Relaxed surfaces of TbTaC2 (R-3m)

Miller indices refer to the conventional cell with roughly a = 3.3 Å, c = 16.8 Å. A slab's termination, or an adsorbate's site, needn't be the most stable one. Unless it was free, the lattice is the bulk crystal's, which may come from another functional.

A (10-14) slab (8 C, 4 Ta and 4 Tb atoms), relaxed in RPBE:
16
Lattice="3.3301 0 0 0 6.834 0 0 0 22.7559" pbc="T T F"
Tb 1.665 1.935 7.714
C 0 3.903 7.741
C 0 0.081 7.926
Ta 1.665 5.38 8.033
C 1.665 5.45 10.097
Ta 0 0.217 10.19
Tb 0 3.542 10.21
C 1.665 1.711 10.263
C 0 0.255 12.493
Tb 1.665 5.258 12.546
Ta 1.665 1.749 12.565
C 0 3.35 12.659
Ta 0 3.42 14.723
C 1.665 1.885 14.83
Tb 0 0.031 15.041
C 1.665 4.897 15.015

A (10-14) slab with H added as an adsorbate (16 C, 1 H, 8 Ta and 8 Tb atoms), relaxed in RPBE with the first 16 atoms held:
33
Lattice="6.6601 0 0 0 6.834 0 0 0 22.7559" pbc="T T F"
Tb 1.665 1.935 6.464
Tb 4.995 1.935 6.464
C 0 3.903 6.491
C 3.33 3.903 6.491
C 0 0.081 6.676
C 3.33 0.081 6.676
Ta 1.665 5.38 6.783
Ta 4.995 5.38 6.783
C 1.665 5.45 8.847
C 4.995 5.45 8.847
Ta 0 0.217 8.94
Ta 3.33 0.217 8.94
C 1.665 1.711 9.013
C 4.995 1.711 9.013
Tb 0 3.542 8.96
Tb 3.33 3.542 8.96
C 0.005 0.251 11.256
C 3.325 0.251 11.256
Ta 1.665 1.739 11.26
Ta 4.995 1.749 11.32
Tb 1.665 5.257 11.283
Tb 4.995 5.262 11.32
C 0.003 3.349 11.419
C 3.327 3.349 11.419
Ta 0.059 3.38 13.458
Ta 3.271 3.38 13.458
C 1.665 1.891 13.62
C 4.995 1.881 13.567
C 1.665 4.891 13.747
Tb 0.016 0.047 13.767
Tb 3.314 0.047 13.767
C 4.995 4.914 13.873
H 4.995 5.246 14.954

A (10-14) slab with N added as an adsorbate (16 C, 1 N, 8 Ta and 8 Tb atoms), relaxed in RPBE with the first 16 atoms held:
33
Lattice="6.6601 0 0 0 6.834 0 0 0 22.7559" pbc="T T F"
Tb 1.665 1.935 6.464
Tb 4.995 1.935 6.464
C 0 3.903 6.491
C 3.33 3.903 6.491
C 0 0.081 6.676
C 3.33 0.081 6.676
Ta 1.665 5.38 6.783
Ta 4.995 5.38 6.783
C 1.665 5.45 8.847
C 4.995 5.45 8.847
Ta 0 0.217 8.94
Ta 3.33 0.217 8.94
C 1.665 1.711 9.013
C 4.995 1.711 9.013
Tb 0 3.542 8.96
Tb 3.33 3.542 8.96
Ta 1.665 1.751 11.243
C 0.003 0.251 11.251
C 3.327 0.251 11.251
Ta 4.995 1.76 11.329
Tb 4.995 5.245 11.324
Tb 1.665 5.263 11.282
C 0.017 3.345 11.416
C 3.313 3.345 11.416
Ta 0.119 3.377 13.494
Ta 3.211 3.377 13.494
C 4.995 1.813 13.553
C 1.665 1.898 13.615
Tb 0.035 0.096 13.757
Tb 3.295 0.096 13.757
C 1.665 4.873 13.772
C 4.995 4.988 13.827
N 4.995 4.106 14.765

A (10-14) slab with N added as an adsorbate (16 C, 1 N, 8 Ta and 8 Tb atoms), relaxed in RPBE with the first 16 atoms held:
33
Lattice="6.6601 0 0 0 6.834 0 0 0 22.7559" pbc="T T F"
Tb 1.665 1.935 6.464
Tb 4.995 1.935 6.464
C 0 3.903 6.491
C 3.33 3.903 6.491
C 0 0.081 6.676
C 3.33 0.081 6.676
Ta 1.665 5.38 6.783
Ta 4.995 5.38 6.783
C 1.665 5.45 8.847
C 4.995 5.45 8.847
Ta 0 0.217 8.94
Ta 3.33 0.217 8.94
C 1.665 1.711 9.013
C 4.995 1.711 9.013
Tb 0 3.542 8.96
Tb 3.33 3.542 8.96
C 0.015 0.249 11.239
C 3.315 0.249 11.239
Ta 1.665 1.745 11.3
Ta 4.995 1.759 11.336
Tb 1.665 5.277 11.291
Tb 4.995 5.261 11.314
C 0.015 3.362 11.426
C 3.315 3.362 11.426
C 4.995 1.807 13.454
Ta 0.074 3.446 13.502
Ta 3.256 3.446 13.502
C 1.665 1.878 13.579
C 4.995 4.842 13.783
C 1.665 4.882 13.752
Tb 0.006 6.828 13.83
Tb 3.324 6.828 13.83
N 4.995 1.656 14.745

A (10-14) slab with N added as an adsorbate (16 C, 1 N, 8 Ta and 8 Tb atoms), relaxed in RPBE with the first 16 atoms held:
33
Lattice="6.6601 0 0 0 6.834 0 0 0 22.7559" pbc="T T F"
Tb 1.665 1.935 6.464
Tb 4.995 1.935 6.464
C 0 3.903 6.491
C 3.33 3.903 6.491
C 0 0.081 6.676
C 3.33 0.081 6.676
Ta 1.665 5.38 6.783
Ta 4.995 5.38 6.783
C 1.665 5.45 8.847
C 4.995 5.45 8.847
Ta 0 0.217 8.94
Ta 3.33 0.217 8.94
C 1.665 1.711 9.013
C 4.995 1.711 9.013
Tb 0 3.542 8.96
Tb 3.33 3.542 8.96
Ta 4.996 1.734 11.247
Tb 1.662 5.261 11.248
C 0.005 0.24 11.252
C 3.327 0.247 11.262
Ta 1.665 1.763 11.297
Tb 4.996 5.262 11.295
C 6.642 3.336 11.415
C 3.318 3.358 11.4
Ta 6.518 3.322 13.467
Ta 3.405 3.365 13.467
C 5.008 1.886 13.602
C 1.672 1.957 13.597
Tb 3.361 0.127 13.786
Tb 6.656 0.094 13.806
C 5.042 4.867 13.754
C 2.035 4.789 14.486
N 1.545 5.656 15.195
